Relaxed crystal structures

Cu2BeSnTe4 (Pmn21), relaxed in r2SCAN+rVV10:
{"group": "Pmn2_1", "cell": {"a": 8.366, "b": 7.298, "c": 6.962}, "sites": [["Cu", "4b", 0.2511, 0.3286, 0], ["Be", "2a", 0, 0.1673, 0.494], ["Sn", "2a", 0, 0.8437, -0.0021], ["Te", "2a", 0, 0.8468, 0.3997], ["Te", "2a", 0, 0.195, 0.8464], ["Te", "4b", 0.2279, 0.343, 0.3658]]}

Cu2BeSnTe4 (Pc), relaxed in r2SCAN+rVV10:
{"group": "Pn", "cell": {"a": 8.429, "b": 7.257, "c": 6.958, "beta": 90.09}, "sites": [["Cu", "2a", 0, 0.1661, 0.5], ["Cu", "2a", 0.2507, 0.3408, -0.0024], ["Be", "2a", 0.7496, 0.3293, -0.0057], ["Sn", "2a", -0.0032, 0.832, -0.002], ["Te", "2a", 0.0056, 0.828, 0.4], ["Te", "2a", 0.9935, 0.1944, 0.8661], ["Te", "2a", 0.231, 0.3574, 0.3649], ["Te", "2a", 0.7653, 0.3365, 0.3482]]}

Cu2ZnSnS4 (Pc), relaxed in r2SCAN+rVV10:
{"group": "Pn", "cell": {"a": 7.597, "b": 6.568, "c": 6.28, "beta": 90.04}, "sites": [["Cu", "2a", 0, 0.165, 0.5], ["Cu", "2a", 0.2515, 0.3351, -0.0003], ["Zn", "2a", 0.7502, 0.3321, -0.0041], ["Sn", "2a", 0.0003, 0.8326, -0.0041], ["S", "2a", 0.9964, 0.8341, 0.3839], ["S", "2a", 0.0044, 0.1795, 0.8624], ["S", "2a", 0.2379, 0.3369, 0.3622], ["S", "2a", 0.7625, 0.3396, 0.3679]]}
